Relaxed structures from a DFT study of interstitial O near the interface of amorphous SiO2 on amorphous InGaZnO4

They can include metastable forms and reference structures, such as a clean host or a free molecule. Learned potentials proposed many of the starting structures, and made any amorphous part.

A periodic cell (Ga20In20O151Si35Zn20, charge -2), relaxed in r2SCAN:
246
Lattice="11 0 0 0 11 0 0 0 26.3236" pbc="T T T"
Si 9.361 10.088 0.094
O 4.79 10.304 0.07
O 7.665 9.97 0.165
O 6.757 1.899 0.438
O 9.79 0.546 0.512
Zn 0.461 5.763 0.547
O 1.566 7.483 0.54
O 4.694 3.753 0.583
Ga 6.327 0.156 0.729
Zn 8.87 2.153 0.659
O 2.21 2.514 0.727
O 2.144 10.446 0.819
In 5.455 5.798 0.906
O 9.548 6.022 0.918
O 6.661 7.49 1.156
O 10.035 9.025 1.158
In 8.657 7.56 1.859
Ga 0.932 8.711 1.903
Zn 3.039 3.88 1.964
In 1.926 1.012 2.194
O 9.055 3.238 2.243
O 1.076 4.731 2.194
O 6.093 10.769 2.496
O 4.339 5.406 2.671
Zn 4.655 9.362 2.693
O 2.751 8.45 2.837
Ga 10.714 3.611 2.88
O 10.982 7.463 3.085
O 0.762 10.232 3.142
O 6.019 2.825 3.186
O 0.469 2.004 3.328
O 3.543 10.922 3.331
O 3.158 2.537 3.447
Zn 7.876 2.476 3.52
Zn 3.698 6.984 3.748
O 8.193 8.53 3.654
Ga 5.569 4.499 3.787
O 7.035 5.607 3.924
Zn 0.834 5.899 3.9
Zn 7.437 10.269 3.869
In 5.065 1.183 4.022
Ga 2.28 9.831 4.151
O 8.582 0.807 4.256
O 5.17 8.211 4.277
O 10.397 4.519 4.524
In 10.67 0.598 4.666
In 9.98 8.165 4.783
O 2.45 6.124 4.934
Zn 6.867 7.394 4.867
Ga 2.585 2.199 5.179
O 6.198 10.866 5.291
O 1.775 0.547 5.398
In 8.425 4.922 5.385
O 4.787 4.565 5.456
O 7.317 3.129 5.589
O 2.665 8.995 5.709
O 8.61 6.945 5.841
O 10.582 9.827 5.772
O 4.283 1.872 5.923
Zn 5.074 9.296 5.998
O 0.213 6.987 6.095
O 10.14 1.84 6.329
O 1.889 3.55 6.276
Ga 3.179 4.971 6.292
In 7.953 1.218 6.382
Zn 10.892 3.638 6.357
Ga 1.912 7.515 6.522
Ga 5.654 3.491 6.746
O 6.249 7.933 6.983
O 9.467 4.761 7.291
In 2.015 10.468 7.263
O 3.033 6.375 7.45
Ga 10.027 6.605 7.502
O 8.191 10.488 7.505
O 6.152 1.809 7.617
O 4.26 10.126 7.583
Ga 4.52 0.945 7.688
O 6.614 4.897 7.659
Zn 10.062 9.8 7.654
O 4.023 3.889 7.91
Ga 7.539 8.82 7.948
O 2.75 1.258 8.186
O 1.577 8.6 8.171
O 9.241 8.095 8.283
Zn 10.374 1.64 8.379
Zn 5.682 6.589 8.386
O 8.507 2.217 8.456
Ga 2.409 3.026 8.459
O 0.335 10.974 8.481
Ga 7.969 4.018 8.627
O 0.568 3.244 8.747
O 0.39 6.134 8.763
Ga 6.827 1.461 9.415
In 2.294 6.96 9.414
O 4.361 7.614 9.486
O 5.032 0.7 9.686
Ga 10.787 4.672 9.668
O 6.874 9.075 9.661
In 4.784 9.59 9.793
O 6.633 3.286 9.931
Zn 4.848 4.086 9.87
O 8.954 4.925 9.921
Zn 0.923 9.661 10.025
O 3.129 3.024 10.253
O 6.279 6.076 10.435
O 3.478 5.543 10.588
O 2.848 10.112 10.749
O 7.658 0.679 10.843
O 10.312 10.351 10.886
In 3.13 1.12 11.008
In 8.362 9.65 11.011
O 1.385 8.002 11.093
Ga 7.929 5.83 11.241
O 0.538 4.983 11.326
Ga 4.778 6.708 11.337
O 9.755 2.513 11.408
Zn 2.359 4.25 11.555
O 8.951 7.299 11.69
Ga 10.568 0.907 11.894
In 7.727 2.583 11.872
O 1.271 1.607 11.987
O 4.795 8.502 11.997
O 5.672 2.488 12.331
In 0.152 6.925 12.386
Zn 10.537 3.868 12.598
O 7.609 4.605 12.579
In 2.711 8.934 12.757
O 7.623 9.488 12.948
O 3.585 1.075 13.073
O 4.566 5.703 13.082
O 2.2 6.854 13.389
O 9.905 0.058 13.455
Si 5.092 1.512 13.532
O 2.454 4.15 13.473
Ga 5.79 9.168 13.516
O 5.928 0.123 13.642
Zn 8.531 7.861 13.606
O 10.236 5.527 13.657
O 10.417 8.401 13.736
O 1.353 10.17 13.737
In 5.956 4.197 13.907
Si 3.114 5.603 13.919
O 8.191 2.098 14.015
Zn 7.891 0.158 14.076
In 1.877 1.989 14.057
O 10.831 2.707 14.088
Si 10.831 9.904 14.199
O 6.611 7.658 14.344
O 4.124 9.114 14.458
O 5.084 2.515 14.772
Si 9.458 2.578 14.955
Si 9.763 5.473 15.214
O 8.636 6.659 15.408
O 9.057 4.053 15.491
O 3.413 5.61 15.501
O 6.367 5.245 15.554
Si 6.976 6.694 15.615
O 10.373 10.062 15.757
O 1.927 1.931 16.028
Si 4.091 9.627 16.026
O 9.747 1.597 16.173
O 0.017 5.697 16.166
O 5.475 10.439 16.221
O 2.819 10.525 16.259
O 7.917 10.858 16.351
Si 9.545 0.09 16.721
Si 3.521 5.072 17.048
O 6.605 7.399 17.01
Si 2.306 0.827 17.149
O 4.281 3.667 17.076
O 4.172 8.409 17.073
Si 6.521 0.148 17.214
O 6.162 1.71 17.387
O 2.033 4.969 17.654
Si 0.497 5.508 17.713
Si 5.22 7.463 17.866
O 3.633 1.314 18.007
Si 4.797 2.426 17.956
O 4.447 6.058 17.96
O 1.161 0.231 18.068
O 9.756 0 18.272
O 0.588 7.041 18.272
O 10.445 4.683 18.582
O 0.546 2.475 18.718
O 6.525 10.456 18.675
Si 10.928 0.982 19.083
O 5.722 8.045 19.303
O 5.206 3.001 19.427
O 2.647 8.155 19.576
Si 10.417 3.383 19.69
Si 1.175 7.461 19.699
O 9.646 1.931 19.844
Si 5.906 9.572 19.875
O 4.401 9.974 20.329
O 0.203 8.517 20.44
O 0.417 0.186 20.474
O 3.048 4.034 20.475
O 1.408 6.152 20.607
Si 4.619 3.821 20.674
O 9.124 4.235 20.694
O 0.517 3.689 20.896
O 5.234 5.324 20.86
Si 3.36 8.85 20.854
Si 1.71 4.659 21.127
O 6.774 9.728 21.227
Si 0.661 9.849 21.267
O 4.1 7.675 21.733
O 2.222 9.597 21.719
O 4.919 3.009 22.049
Si 5.044 6.4 22.047
Si 8.854 3.963 22.215
O 6.536 6.925 22.371
O 7.516 3.098 22.566
O 1.955 4.814 22.727
O 10.858 9.852 22.675
Si 6.771 10.359 22.739
O 6.099 0.83 22.798
O 8.944 8.037 22.868
Si 6.114 2.43 22.965
O 10.108 3.355 23.058
O 8.582 5.391 23.142
O 8.337 10.589 23.115
Si 7.887 6.877 23.214
O 4.434 5.603 23.365
Si 9.486 9.494 23.379
O 6.066 9.387 23.813
Si 2.977 5.08 23.904
O 5.77 2.803 24.528
Si 10.594 3.399 24.581
O 0.783 2.328 24.834
O 3.02 3.7 24.788
O 2.42 6.328 24.798
O 7.562 6.963 24.825
O 9.766 9.475 24.979
O 3.041 0.926 25.135
O 2.863 9.084 25.101
O 10.956 4.899 25.156
Si 2.293 2.377 25.422
O 9.199 3.147 25.414
In 8.733 5.255 25.516
In 6.207 8.466 25.606
Si 2.785 7.579 25.746
Si 3.192 10.481 25.901
Si 5.98 3.198 26.072
O 4.335 7.311 26.245
O 6.906 4.548 26.258

A periodic cell (Ga20In20O151Si35Zn20, charge -2), relaxed in r2SCAN:
246
Lattice="11 0 0 0 11 0 0 0 26.3236" pbc="T T T"
O 6.848 4.492 0.039
Si 9.331 10.033 0.131
O 7.66 10.011 0.194
Zn 0.746 5.551 0.306
O 4.614 10.262 0.341
O 6.729 1.833 0.366
O 4.608 3.625 0.527
O 1.659 7.396 0.451
O 9.885 0.496 0.607
Zn 8.765 2.094 0.576
Ga 6.228 0.125 0.731
O 2.014 2.336 0.756
O 1.865 10.223 0.765
In 5.332 5.736 0.868
O 9.733 5.878 1.117
O 6.749 7.346 1.128
O 10.016 8.946 1.118
In 0.842 0.842 1.577
Ga 1.031 8.624 1.805
Zn 2.884 3.657 1.912
In 8.745 7.439 1.941
O 9.06 3.184 2.133
O 1.109 4.716 2.22
O 6.151 10.872 2.517
Zn 4.59 9.53 2.589
O 4.352 5.508 2.66
Ga 10.669 3.7 2.819
O 2.719 8.549 2.804
O 6.102 2.923 3.145
O 0.018 7.504 3.075
O 0.622 10.269 3.124
O 0.428 2.058 3.239
O 3.589 0.038 3.345
Zn 7.915 2.51 3.498
O 3.418 2.916 3.627
O 8.234 8.56 3.65
Zn 3.723 7.096 3.665
Ga 5.509 4.546 3.763
Zn 0.901 5.927 3.794
Zn 7.455 10.308 3.848
O 7.026 5.663 3.936
In 5.066 1.316 3.962
Ga 2.248 10.04 4.028
O 8.614 0.851 4.241
O 5.178 8.341 4.175
O 10.348 4.58 4.479
In 10.693 0.689 4.673
Zn 6.856 7.462 4.787
In 10.051 8.247 4.77
O 2.47 6.24 4.903
Ga 2.628 2.306 5.128
O 6.237 10.994 5.273
O 1.774 0.693 5.38
In 8.394 4.995 5.393
O 4.854 4.712 5.489
O 7.328 3.174 5.607
O 2.607 9.146 5.609
O 10.565 9.92 5.799
O 8.673 7.019 5.868
Zn 5.069 9.432 5.854
O 4.317 1.968 5.967
O 0.271 7.075 6.108
Ga 3.191 5.041 6.214
In 7.936 1.237 6.342
O 10.147 1.935 6.306
O 1.907 3.639 6.285
Zn 10.904 3.728 6.263
Ga 1.994 7.609 6.421
Ga 5.656 3.516 6.715
O 6.221 7.99 6.829
In 2.021 10.554 7.194
O 9.489 4.81 7.289
O 3.208 6.5 7.365
Ga 10.039 6.678 7.458
O 4.28 10.172 7.514
O 8.141 10.524 7.537
O 6.187 1.849 7.634
Ga 4.557 0.99 7.653
O 6.595 4.935 7.666
Zn 10.027 9.888 7.663
O 4.047 3.989 7.922
Ga 7.526 8.794 7.851
Zn 5.368 6.61 8.002
O 1.667 8.663 8.143
O 2.803 1.297 8.249
Zn 10.435 1.724 8.303
O 9.244 8.153 8.302
O 0.365 0.036 8.437
O 8.554 2.233 8.445
Ga 2.471 3.09 8.458
Ga 7.989 4.041 8.575
O 0.41 6.182 8.74
O 0.634 3.277 8.784
Ga 6.915 1.433 9.385
In 2.305 7.009 9.354
O 4.41 7.613 9.455
Ga 10.796 4.71 9.625
O 6.856 9.02 9.573
O 5.108 0.683 9.677
In 4.792 9.599 9.671
Zn 4.962 4.194 9.836
O 6.706 3.263 9.92
O 8.961 4.915 9.914
Zn 0.989 9.674 9.928
O 3.243 3.082 10.261
O 6.206 5.911 10.539
O 3.395 5.639 10.581
O 2.891 10.12 10.706
In 8.407 9.548 10.828
O 10.341 10.298 10.784
O 7.738 0.655 10.858
In 3.214 1.137 10.899
O 1.394 8.033 11.074
Ga 7.91 5.803 11.216
O 0.529 4.976 11.309
Ga 4.756 6.729 11.299
O 9.805 2.517 11.387
Zn 2.371 4.278 11.501
O 8.956 7.266 11.632
Ga 10.598 0.88 11.732
In 7.774 2.661 11.774
O 1.308 1.558 11.889
O 4.752 8.477 12.043
O 5.75 2.482 12.325
In 0.164 6.895 12.318
Zn 10.58 3.833 12.602
O 7.684 4.614 12.62
In 2.701 8.942 12.702
O 7.573 9.431 12.748
O 3.635 1.092 13.006
O 4.559 5.686 13.067
O 9.946 0.046 13.319
O 2.43 4.16 13.439
O 2.191 6.865 13.377
Zn 7.927 0.202 13.504
Si 5.136 1.513 13.507
Zn 8.517 7.874 13.515
Ga 5.767 9.178 13.506
O 5.952 0.104 13.634
O 10.281 5.494 13.65
O 10.406 8.384 13.638
O 1.369 10.155 13.767
In 1.908 1.99 13.913
In 5.972 4.205 13.863
Si 3.107 5.609 13.877
O 8.229 2.061 13.965
O 10.866 2.647 14.116
Si 10.817 9.883 14.096
O 6.678 7.757 14.395
O 4.104 9.215 14.517
O 5.133 2.508 14.753
Si 9.467 2.505 14.939
Si 9.778 5.421 15.184
O 8.672 6.617 15.404
O 9.095 3.99 15.494
O 6.359 5.295 15.505
O 3.409 5.649 15.467
Si 7.02 6.717 15.611
O 10.268 10.002 15.633
O 2.167 2.002 15.885
Si 4.075 9.689 16.086
O 9.694 1.509 16.189
O 0.038 5.636 16.155
O 5.378 10.617 16.312
O 2.75 10.504 16.5
O 7.872 10.739 16.638
Si 9.476 10.974 16.657
O 4.418 3.725 16.988
Si 3.609 5.101 16.983
O 6.665 7.389 17.034
Si 2.488 1.013 17.085
O 4.237 8.454 17.106
Si 6.471 0.183 17.346
O 6.304 1.789 17.496
O 2.125 4.909 17.614
Si 0.595 5.421 17.649
O 4.476 6.086 17.938
Si 5.275 7.478 17.873
O 3.774 1.435 17.991
Si 4.937 2.56 17.956
O 1.262 0.994 18.129
O 10.014 10.685 18.144
O 0.526 6.876 18.355
O 10.66 4.382 18.459
O 6.328 10.531 18.826
Si 10.978 0.657 19.014
O 10.083 1.965 19.316
O 5.743 8.025 19.328
O 5.22 3.215 19.406
O 2.542 7.876 19.741
Si 10.387 3.477 19.775
Si 1.044 7.256 19.829
Si 5.771 9.53 19.967
O 4.227 9.798 20.38
O 0.436 10.971 20.387
O 0.075 8.377 20.478
O 9.114 4.051 20.605
O 3.069 4.223 20.575
O 0.676 3.409 20.735
Si 4.636 3.909 20.737
O 1.055 5.949 20.756
O 5.338 5.339 21.046
Si 3.266 8.642 20.984
Si 1.668 4.549 21.305
Si 0.584 9.673 21.319
O 6.607 9.673 21.335
O 2.106 9.419 21.798
O 4.012 7.541 21.893
O 4.878 2.908 21.966
Si 8.739 3.916 22.176
Si 4.955 6.287 22.319
O 7.444 2.986 22.363
O 10.722 9.876 22.641
O 6.368 6.968 22.724
O 5.982 0.794 22.846
O 8.469 5.391 22.816
Si 6.667 10.34 22.835
Si 6.041 2.397 22.941
O 10.018 3.3 22.942
O 1.756 4.645 22.886
O 8.84 8.045 22.881
O 8.252 10.607 23.092
Si 7.864 6.815 23.267
Si 9.374 9.498 23.393
O 4.328 5.369 23.491
O 6.046 9.441 24.006
Si 2.816 4.848 24.164
O 3.248 3.166 24.253
O 2.404 6.531 24.427
O 5.921 2.87 24.478
Si 10.484 3.415 24.495
O 0.694 2.413 24.832
O 7.739 6.843 24.895
O 10.645 4.982 24.965
O 9.718 9.55 24.968
O 2.908 9.107 25.06
O 2.881 0.881 25.272
O 9.1 3.066 25.328
Si 2.265 2.545 25.409
Si 2.8 7.556 25.568
O 2.18 4.471 25.745
In 6.27 8.319 25.655
In 8.721 5.184 25.82
Si 3.064 10.455 25.965
Si 5.935 3.152 26.057
O 4.371 7.243 26.091

A periodic cell (Ga20In20O151Si35Zn20), relaxed in r2SCAN:
246
Lattice="11 0 0 0 11 0 0 0 26.3236" pbc="T T T"
O 6.896 4.516 0.027
Si 9.311 10.055 0.12
O 4.752 10.253 0.054
O 7.618 9.941 0.185
O 9.755 0.532 0.433
O 6.716 1.862 0.389
O 4.639 3.731 0.54
O 1.553 7.434 0.495
Zn 8.84 2.134 0.598
Zn 0.444 5.758 0.609
Ga 6.277 0.13 0.735
O 2.17 2.473 0.727
O 2.095 10.392 0.806
In 5.401 5.772 0.926
O 9.537 6.024 0.979
O 6.611 7.462 1.168
O 9.997 9.021 1.193
In 8.611 7.557 1.902
Ga 0.935 8.693 1.898
Zn 2.996 3.857 1.984
In 1.897 0.974 2.201
O 9.044 3.222 2.172
O 1.064 4.708 2.201
O 6.061 10.768 2.498
O 4.306 5.378 2.675
Zn 4.639 9.352 2.723
O 2.725 8.432 2.825
Ga 10.687 3.592 2.869
O 10.975 7.449 3.079
O 0.744 10.22 3.139
O 6.003 2.83 3.159
O 0.437 1.987 3.309
O 3.518 10.909 3.32
O 3.134 2.517 3.443
Zn 7.862 2.477 3.475
Zn 3.675 6.97 3.75
O 8.166 8.542 3.674
Ga 5.569 4.499 3.789
O 7.027 5.623 3.906
Zn 0.807 5.887 3.923
Zn 7.413 10.284 3.882
In 5.035 1.193 4.012
O 8.56 0.825 4.244
Ga 2.256 9.821 4.151
O 5.144 8.196 4.272
O 10.367 4.508 4.505
In 10.648 0.602 4.669
In 9.974 8.171 4.776
O 2.43 6.122 4.938
Zn 6.843 7.398 4.888
Ga 2.564 2.207 5.182
O 6.16 10.874 5.283
O 1.758 0.555 5.393
O 4.778 4.58 5.449
In 8.41 4.936 5.38
O 7.295 3.152 5.571
O 2.674 9.002 5.707
O 8.605 6.955 5.844
O 10.589 9.827 5.762
O 4.266 1.886 5.915
Zn 5.033 9.305 5.985
O 0.205 6.992 6.09
O 10.119 1.856 6.32
O 1.874 3.561 6.279
Ga 3.172 4.983 6.296
In 7.936 1.247 6.37
Zn 10.877 3.651 6.354
Ga 1.903 7.526 6.519
Ga 5.651 3.518 6.741
O 6.229 7.947 6.956
O 9.456 4.776 7.288
In 2.009 10.489 7.255
O 3.035 6.397 7.449
Ga 10.013 6.626 7.499
O 8.192 10.507 7.468
O 6.145 1.837 7.612
Zn 10.057 9.815 7.639
O 4.252 10.152 7.583
Ga 4.513 0.975 7.667
O 6.605 4.925 7.653
O 4.013 3.908 7.896
Ga 7.527 8.843 7.9
O 2.747 1.274 8.195
O 1.569 8.621 8.164
O 9.222 8.118 8.28
Zn 10.362 1.658 8.361
Ga 2.394 3.044 8.444
Zn 5.675 6.623 8.379
O 8.497 2.24 8.459
O 0.326 10.996 8.466
Ga 7.971 4.05 8.606
O 0.555 3.26 8.745
O 0.377 6.159 8.764
Ga 6.824 1.494 9.415
In 2.288 6.982 9.404
O 4.353 7.654 9.497
O 6.853 9.119 9.609
O 5.035 0.737 9.689
Ga 10.782 4.691 9.664
Zn 4.837 4.123 9.839
In 4.767 9.633 9.757
O 6.626 3.327 9.922
O 8.948 4.937 9.925
Zn 0.928 9.682 9.994
O 3.124 3.061 10.238
O 6.288 6.141 10.421
O 3.492 5.58 10.577
O 2.843 10.147 10.742
O 7.673 0.73 10.858
In 8.365 9.668 10.918
O 10.315 10.369 10.866
In 3.15 1.154 10.975
O 1.386 8.036 11.084
Ga 7.935 5.889 11.215
O 0.538 5.013 11.322
Ga 4.781 6.765 11.318
O 9.776 2.554 11.415
Zn 2.362 4.296 11.523
O 8.966 7.349 11.665
Ga 10.579 0.932 11.841
In 7.744 2.693 11.814
O 1.279 1.633 11.964
O 4.766 8.542 12.04
O 5.712 2.546 12.346
In 0.137 6.961 12.353
Zn 10.575 3.88 12.61
O 7.613 4.684 12.576
In 2.701 8.977 12.737
O 7.584 9.524 12.844
O 3.614 1.138 13.051
O 4.572 5.762 13.072
O 9.932 0.101 13.429
O 2.455 4.206 13.449
O 2.191 6.908 13.389
Si 5.113 1.575 13.537
Ga 5.76 9.243 13.531
O 10.221 5.552 13.629
Zn 8.519 7.947 13.561
O 5.943 0.179 13.67
O 10.412 8.443 13.723
Zn 7.925 0.251 13.751
O 1.375 10.212 13.761
In 5.963 4.259 13.885
Si 3.116 5.659 13.885
In 1.903 2.059 13.986
O 8.218 2.156 14.002
O 10.862 2.738 14.138
Si 10.844 9.941 14.181
O 6.634 7.779 14.379
O 4.086 9.262 14.517
O 5.098 2.579 14.778
Si 9.468 2.597 14.972
Si 9.75 5.511 15.174
O 8.643 6.699 15.414
O 9.095 4.083 15.531
O 6.359 5.329 15.533
O 3.417 5.669 15.477
Si 6.986 6.769 15.612
O 10.412 10.106 15.745
O 2.168 2.107 15.953
O 0.041 5.766 16.103
Si 4.065 9.748 16.086
O 9.72 1.614 16.211
O 5.44 10.58 16.282
O 2.766 10.603 16.493
O 7.967 10.777 16.563
Si 9.578 0.087 16.742
Si 3.586 5.135 17
O 6.612 7.449 17.027
Si 2.483 1.088 17.138
O 4.422 3.78 17.073
O 4.176 8.509 17.113
Si 6.553 0.195 17.263
O 6.354 1.802 17.355
O 2.075 4.954 17.607
Si 0.58 5.568 17.594
Si 5.011 2.545 17.904
Si 5.225 7.539 17.864
O 3.832 1.451 17.995
O 4.418 6.149 17.959
O 1.279 1.097 18.195
O 10.047 10.914 18.247
O 0.588 7.03 18.295
O 10.53 4.641 18.442
O 6.418 10.581 18.762
Si 0.029 0.903 19.212
O 9.885 2.149 19.195
O 5.716 8.093 19.318
O 5.445 3.095 19.383
Si 10.173 3.64 19.634
O 2.615 8.001 19.699
Si 1.166 7.289 19.767
Si 5.839 9.614 19.909
O 3.141 3.812 20.378
O 4.311 9.937 20.372
O 0.297 10.779 20.366
O 0.637 3.406 20.497
O 1.317 5.825 20.464
Si 4.74 3.789 20.633
O 0.853 1.91 20.668
O 9.143 4.243 20.729
O 0.192 8.187 20.679
O 5.168 5.342 20.832
Si 3.335 8.784 20.932
Si 1.845 4.44 21.038
O 6.711 9.756 21.258
Si 0.611 9.606 21.378
O 4.079 7.639 21.822
O 2.179 9.504 21.791
O 5.023 2.981 21.998
Si 5.011 6.353 22.083
Si 8.856 3.967 22.308
O 6.502 6.85 22.406
O 7.592 2.997 22.505
O 1.955 4.598 22.627
O 10.815 9.787 22.75
Si 6.747 10.329 22.788
O 6.089 0.807 22.901
O 8.883 8.003 22.872
Si 6.153 2.406 22.991
O 10.214 3.417 22.987
O 8.559 5.372 23.115
O 8.323 10.569 23.12
O 4.377 5.487 23.328
Si 7.842 6.849 23.262
Si 9.424 9.44 23.436
O 6.079 9.31 23.828
Si 2.918 4.995 23.872
O 5.819 2.902 24.499
Si 10.581 3.39 24.581
O 2.342 6.304 24.657
O 0.734 2.289 24.828
O 2.954 3.644 24.774
O 7.541 6.896 24.862
O 9.688 9.378 25.019
O 2.996 0.876 25.128
O 2.831 9.039 25.065
O 10.921 4.869 25.197
O 9.128 3.121 25.294
Si 2.245 2.316 25.434
In 8.709 5.226 25.632
Si 2.741 7.517 25.672
In 6.156 8.434 25.651
Si 3.147 10.424 25.894
Si 5.956 3.191 26.087
O 4.294 7.211 26.143

A periodic cell (Ga20In20O151Si35Zn20, charge +1, net moment 1 μB), relaxed in r2SCAN:
246
Lattice="11 0 0 0 11 0 0 0 26.3236" pbc="T T T"
O 6.885 4.565 0.019
O 4.777 10.328 0.032
Si 9.326 10.105 0.104
O 7.635 10.001 0.172
O 9.776 0.586 0.396
O 6.724 1.917 0.402
O 1.558 7.504 0.534
Zn 8.841 2.169 0.619
O 4.634 3.789 0.553
Zn 0.476 5.806 0.615
Ga 6.288 0.182 0.739
O 2.164 2.533 0.72
O 2.131 10.468 0.814
In 5.431 5.825 0.975
O 9.579 6.047 1.023
O 6.708 7.47 1.15
O 10.012 9.072 1.177
Ga 0.923 8.741 1.931
Zn 2.998 3.909 1.994
In 8.683 7.595 1.952
In 1.907 1.032 2.207
O 9.043 3.26 2.183
O 1.07 4.754 2.21
O 6.062 10.795 2.494
O 4.31 5.42 2.693
Zn 4.621 9.399 2.73
O 2.702 8.478 2.846
Ga 10.687 3.636 2.875
O 10.935 7.5 3.099
O 0.74 10.275 3.139
O 6.005 2.864 3.155
O 0.444 2.035 3.319
O 3.519 10.95 3.334
O 3.141 2.555 3.441
Zn 7.865 2.513 3.492
O 8.167 8.569 3.708
Ga 5.566 4.525 3.804
Zn 3.659 7.011 3.757
O 7.026 5.647 3.92
Zn 0.786 5.931 3.934
Zn 7.407 10.308 3.88
In 5.046 1.227 4.012
O 8.561 0.845 4.236
Ga 2.247 9.876 4.168
O 5.139 8.226 4.253
O 10.356 4.548 4.51
In 10.646 0.631 4.663
In 9.96 8.204 4.829
O 2.418 6.15 4.938
Zn 6.832 7.415 4.89
Ga 2.57 2.232 5.177
O 6.156 10.899 5.282
O 1.764 0.58 5.391
In 8.397 4.956 5.405
O 4.774 4.603 5.46
O 7.291 3.16 5.568
O 2.664 9.023 5.71
O 10.615 9.862 5.781
O 4.274 1.915 5.918
O 8.599 6.974 5.882
Zn 5.025 9.32 5.967
O 0.201 7.008 6.11
O 10.116 1.881 6.31
O 1.874 3.578 6.272
Zn 10.88 3.672 6.338
Ga 3.161 4.998 6.288
In 7.933 1.253 6.365
Ga 1.904 7.543 6.52
Ga 5.635 3.512 6.74
O 6.211 7.937 6.924
O 9.459 4.779 7.301
In 2.001 10.501 7.253
O 3.028 6.404 7.445
O 8.18 10.495 7.444
Ga 10.012 6.633 7.52
O 6.148 1.835 7.617
O 4.252 10.151 7.571
Ga 4.522 0.97 7.661
O 6.609 4.912 7.652
Zn 10.049 9.843 7.654
O 4.013 3.919 7.906
Ga 7.523 8.824 7.858
O 2.762 1.274 8.198
O 1.58 8.628 8.179
Zn 10.376 1.673 8.339
O 9.223 8.135 8.298
Zn 5.665 6.603 8.353
O 0.333 0.013 8.465
O 8.501 2.215 8.456
Ga 2.409 3.044 8.454
Ga 7.972 4.024 8.599
O 0.572 3.259 8.742
O 0.365 6.164 8.789
Ga 6.836 1.456 9.417
In 2.292 6.962 9.4
O 4.362 7.622 9.486
O 6.84 9.08 9.568
O 5.05 0.707 9.687
Ga 10.781 4.673 9.659
In 4.764 9.605 9.723
Zn 4.852 4.111 9.839
O 6.634 3.293 9.923
O 8.947 4.89 9.933
Zn 0.944 9.642 9.969
O 3.146 3.036 10.247
O 6.275 6.084 10.42
O 3.478 5.56 10.58
O 2.853 10.113 10.728
In 8.379 9.588 10.847
O 10.32 10.308 10.826
O 7.692 0.685 10.866
In 3.161 1.12 10.956
O 1.395 7.999 11.088
Ga 7.924 5.842 11.209
O 0.543 4.964 11.323
Ga 4.777 6.728 11.308
O 9.778 2.518 11.397
Zn 2.373 4.263 11.527
O 8.972 7.292 11.637
Ga 10.576 0.886 11.774
In 7.746 2.684 11.788
O 1.275 1.587 11.937
O 4.755 8.488 12.039
In 0.14 6.894 12.33
O 5.722 2.504 12.351
Zn 10.59 3.816 12.602
O 7.609 4.654 12.589
In 2.694 8.923 12.709
O 7.558 9.452 12.762
O 3.61 1.106 13.044
O 4.568 5.714 13.076
O 9.928 0.053 13.364
O 2.179 6.858 13.393
Zn 7.905 0.213 13.548
Si 5.115 1.528 13.532
O 2.452 4.16 13.46
Zn 8.51 7.901 13.517
Ga 5.756 9.189 13.509
O 5.93 0.118 13.647
O 10.227 5.482 13.628
O 10.402 8.383 13.669
O 1.371 10.159 13.745
In 5.956 4.215 13.888
Si 3.113 5.617 13.885
In 1.896 2.011 13.955
O 8.211 2.083 13.97
O 10.854 2.671 14.146
Si 10.829 9.883 14.103
O 6.673 7.767 14.398
O 4.078 9.193 14.508
O 5.108 2.521 14.784
Si 9.446 2.521 14.946
Si 9.738 5.419 15.161
O 8.665 6.625 15.426
O 9.058 3.998 15.516
O 6.34 5.31 15.531
O 3.414 5.646 15.482
Si 7.012 6.731 15.615
O 10.351 10.02 15.665
O 2.13 2.018 15.937
O 0.034 5.596 16.112
Si 4.048 9.675 16.067
O 9.677 1.532 16.209
O 5.359 10.597 16.27
O 2.731 10.5 16.502
O 7.88 10.709 16.508
Si 9.478 10.98 16.614
Si 3.623 5.119 16.996
O 6.665 7.412 17.041
Si 2.486 1.002 17.099
O 4.412 3.736 17.06
O 4.218 8.455 17.107
Si 6.496 0.163 17.241
O 6.333 1.77 17.385
O 2.124 4.96 17.645
Si 0.606 5.483 17.588
Si 4.979 2.509 17.907
Si 5.275 7.499 17.866
O 3.794 1.411 17.989
O 4.476 6.103 17.968
O 9.943 10.723 18.14
O 1.276 0.979 18.188
O 0.493 6.965 18.244
O 10.676 4.471 18.507
O 6.404 10.537 18.737
Si 10.957 0.627 18.999
O 5.734 8.059 19.329
O 10.111 1.99 19.355
O 5.367 3.061 19.4
O 2.546 8.02 19.604
Si 10.236 3.521 19.688
Si 1.077 7.357 19.678
Si 5.828 9.59 19.901
O 4.283 9.901 20.323
O 3.147 4.011 20.425
O 0.348 10.926 20.384
O 1.204 5.939 20.483
O 0.103 8.328 20.514
Si 4.753 3.814 20.66
O 9.141 4.088 20.705
O 0.698 3.486 20.752
O 5.308 5.319 20.878
Si 3.301 8.746 20.858
Si 1.909 4.691 21.13
Si 0.591 9.655 21.331
O 6.672 9.783 21.258
O 0.859 2.376 21.516
O 4.02 7.565 21.719
O 2.148 9.464 21.732
O 4.959 2.972 22.017
Si 5.054 6.377 22.078
Si 8.806 3.959 22.307
O 6.5 6.978 22.399
O 7.538 3.004 22.514
O 1.973 4.83 22.698
O 10.797 9.848 22.695
O 8.915 8.038 22.848
Si 6.726 10.346 22.794
O 6.051 0.815 22.92
Si 6.101 2.412 23.017
O 10.171 3.447 23.009
O 8.531 5.414 22.977
O 8.309 10.6 23.091
Si 7.861 6.889 23.227
O 4.437 5.541 23.353
Si 9.42 9.483 23.418
O 6.087 9.322 23.842
Si 2.988 5.08 23.947
O 5.788 2.924 24.518
Si 10.573 3.459 24.606
O 0.743 2.368 24.809
O 2.979 3.682 24.755
O 2.424 6.353 24.769
O 7.586 6.91 24.828
O 9.7 9.433 24.994
O 2.995 0.934 25.109
O 2.851 9.096 25.088
O 10.917 4.949 25.181
O 9.129 3.192 25.325
Si 2.251 2.37 25.434
In 8.709 5.288 25.694
In 6.208 8.471 25.675
Si 2.78 7.601 25.754
Si 3.172 10.494 25.898
Si 5.947 3.237 26.104
O 4.33 7.316 26.244
